Relaxed structures: Pm-3m Rb3AuO(110) on I-42d CuGaSe2(110)

2 cells of Rb3AuO(110) on 2 of CuGaSe2(110), with [1-10] along [1-10]; the film is strained by +2.4% and +1.1% in the plane and −1.4% along its normal. The learned potential PET-MAD placed the film on the substrate, for up to three pairs of terminations. DFT then relaxed up to 6 Å on each side of the interface, with the rest of the substrate held and the rest of the film rigid, and the same atoms of each slab alone.

The interface (12 Au, 24 Cu, 24 Ga, 12 O, 36 Rb and 48 Se atoms), relaxed in r2SCAN+rVV10:
156
Lattice="4.6083 6.4309 0 -8.9742 6.4309 0 0 0 60.48" pbc="T T F"
Se -3.401 2.473 7.14
Se -5.584 8.904 7.14
Se -7.938 5.701 7.481
Se -1.146 5.7 7.481
Cu -1.494 3.41 8.085
Ga -5.898 6.819 8.06
Ga 0.893 6.819 8.06
Cu -3.676 9.841 8.085
Cu -6.474 9.459 9.281
Cu 0.317 9.459 9.281
Se 0.098 2.423 9.494
Se -4.485 5.522 9.49
Se 2.306 5.522 9.49
Ga -2.25 6.434 9.479
Ga 4.541 6.435 9.479
Se -2.085 8.853 9.494
Ga -1.067 3.226 11.45
Cu -5.586 6.423 11.435
Cu 1.205 6.423 11.435
Se -5.537 8.832 11.425
Se 1.254 8.832 11.425
Ga -3.25 9.657 11.45
Se -7.863 5.647 11.469
Se -1.071 5.647 11.469
Cu 0 0 13.428
Se 0.021 2.399 13.444
Ga -4.487 3.215 13.428
Ga 2.304 3.215 13.428
Se -4.448 5.639 13.413
Se 2.343 5.639 13.413
Cu -2.183 6.431 13.428
Se -2.161 8.83 13.444
Se -3.356 2.424 15.421
Cu -1.091 3.215 15.406
Se -1.07 5.615 15.391
Ga -5.579 6.431 15.406
Ga 1.213 6.431 15.406
Se -5.539 8.855 15.421
Cu -3.274 9.646 15.406
Se -3.253 12.045 15.391
Ga 0 0 17.384
Se 0.039 2.424 17.369
Cu -4.487 3.215 17.384
Cu 2.304 3.215 17.384
Se -4.466 5.615 17.399
Se 2.326 5.615 17.399
Ga -2.183 6.431 17.384
Se -2.144 8.855 17.369
Se -5.557 8.83 19.347
Se 1.234 8.83 19.347
Ga -1.091 3.215 19.362
Se -7.843 5.639 19.377
Se -1.052 5.639 19.377
Cu -5.579 6.431 19.362
Cu 1.213 6.431 19.362
Ga -3.274 9.646 19.362
Cu 0 0 21.34
Ga -4.487 3.215 21.34
Ga 2.304 3.215 21.34
Se -4.448 5.639 21.324
Se 2.343 5.639 21.324
Cu -2.183 6.431 21.34
Se 0.021 2.399 21.355
Se -2.161 8.83 21.355
Se -3.356 2.424 23.333
Cu -1.091 3.215 23.318
Se -1.07 5.615 23.302
Ga -5.579 6.431 23.318
Ga 1.213 6.431 23.318
Se -5.539 8.855 23.333
Cu -3.274 9.646 23.318
Se -3.253 12.045 23.302
Se 0.035 2.432 25.268
Se -4.434 5.576 25.299
Se 2.366 5.599 25.312
Ga -8.943 6.445 25.293
Ga -2.165 6.452 25.286
Se -2.17 8.867 25.28
Cu 0.107 9.599 25.348
Cu -6.658 9.61 25.409
Ga -1.187 3.164 27.249
Se -0.997 5.61 27.243
Se -5.554 8.602 27.31
Se 1.219 8.63 27.254
Ga -3.373 9.584 27.291
Se -3.239 12.026 27.291
Cu -5.423 6.088 27.448
Cu 1.464 6.138 27.517
Ga 1.832 3.795 28.265
Ga -4.889 3.689 28.39
Cu -2.527 6.732 28.628
Cu 4.121 6.567 28.725
Se -0.033 2.431 29.219
Se -2.195 8.957 29.311
Se -4.366 5.666 29.565
Se 2.286 5.62 29.755
Rb -6.2 8.019 31.227
Rb -1.526 4.786 31.346
Rb -0.924 1.132 32.524
Rb -5.411 4.346 32.597
O -2.867 3.135 32.935
O -7.377 6.368 32.923
Au -3.073 7.575 33.085
Au 1.432 4.333 33.172
Rb -4.148 10.842 34.249
Rb 0.358 7.612 34.26
Rb -1.896 4.496 34.933
Rb -6.376 7.734 34.904
Au -0.638 1.512 36.587
Au -5.125 4.727 36.587
Rb 1.666 4.727 36.587
O -0.577 6.335 36.587
Rb -2.821 7.943 36.587
O -5.064 9.55 36.587
Rb -1.729 4.727 38.491
Rb -6.216 7.943 38.491
Rb 0.575 7.943 38.491
Rb -3.912 11.158 38.491
Rb -0.638 1.512 40.394
O -2.881 3.119 40.394
Rb -5.125 4.727 40.394
Au 1.666 4.727 40.394
O -7.368 6.335 40.394
Au -2.821 7.943 40.394
Rb -1.729 4.727 42.298
Rb -6.216 7.943 42.298
Rb 0.575 7.943 42.298
Rb -3.912 11.158 42.298
Au -0.638 1.512 44.201
Au -5.125 4.727 44.201
Rb 1.666 4.727 44.201
O -0.577 6.335 44.201
Rb -2.821 7.943 44.201
O -5.064 9.55 44.201
Rb -1.729 4.727 46.104
Rb -6.216 7.943 46.104
Rb 0.575 7.943 46.104
Rb -3.912 11.158 46.104
Rb -0.638 1.512 48.008
O -2.881 3.119 48.008
Rb -5.125 4.727 48.008
Au 1.666 4.727 48.008
O -7.368 6.335 48.008
Au -2.821 7.943 48.008
Rb 0.423 7.731 49.633
Rb -4.064 10.946 49.633
Rb -1.881 4.525 50.179
Rb -6.369 7.74 50.179
Au -0.826 1.263 51.583
Au -5.313 4.478 51.583
Rb 1.412 4.377 51.825
O -0.523 6.422 51.799
Rb -3.075 7.593 51.825
O -5.01 9.637 51.799
Rb 0.672 8.08 53.271
Rb -3.815 11.295 53.271

The strained slab of Pm-3m Rb3AuO(110) alone (12 Au, 12 O and 36 Rb atoms), relaxed in r2SCAN+rVV10:
60
Lattice="4.6083 6.4309 0 -8.9742 6.4309 0 0 0 35.84" pbc="T T F"
Rb -6.145 8.034 6.945
Rb -1.654 4.83 6.967
Rb -0.911 1.127 8.384
O -2.854 3.167 8.42
Rb -5.399 4.346 8.386
O -7.341 6.382 8.42
Au 1.446 4.417 8.637
Au -3.052 7.638 8.642
Rb 0.388 7.686 10.036
Rb -4.095 10.906 10.041
Rb -1.93 4.455 10.605
Rb -6.409 7.685 10.589
Au -0.675 1.461 12.211
Au -5.162 4.676 12.211
Rb 1.629 4.676 12.211
O -0.614 6.284 12.211
Rb -2.858 7.892 12.211
O -5.101 9.5 12.211
Rb -1.766 4.676 14.115
Rb -6.253 7.892 14.115
Rb 0.538 7.892 14.115
Rb -3.949 11.107 14.115
Rb -0.675 1.461 16.018
O -2.918 3.069 16.018
Rb -5.162 4.676 16.018
Au 1.629 4.676 16.018
O -7.406 6.284 16.018
Au -2.858 7.892 16.018
Rb -1.766 4.676 17.922
Rb -6.253 7.892 17.922
Rb 0.538 7.892 17.922
Rb -3.949 11.107 17.922
Au -0.675 1.461 19.825
Au -5.162 4.676 19.825
Rb 1.629 4.676 19.825
O -0.614 6.284 19.825
Rb -2.858 7.892 19.825
O -5.101 9.5 19.825
Rb -1.766 4.676 21.728
Rb -6.253 7.892 21.728
Rb 0.538 7.892 21.728
Rb -3.949 11.107 21.728
Rb -0.675 1.461 23.632
O -2.918 3.069 23.632
Rb -5.162 4.676 23.632
Au 1.629 4.676 23.632
O -7.406 6.284 23.632
Au -2.858 7.892 23.632
Rb 0.386 7.68 25.257
Rb -4.101 10.895 25.257
Rb -1.919 4.474 25.803
Rb -6.406 7.69 25.803
Au -0.863 1.212 27.207
Au -5.35 4.427 27.207
Rb 1.375 4.326 27.448
O -0.56 6.371 27.423
Rb -3.112 7.542 27.448
O -5.047 9.586 27.423
Rb 0.635 8.029 28.895
Rb -3.852 11.244 28.895
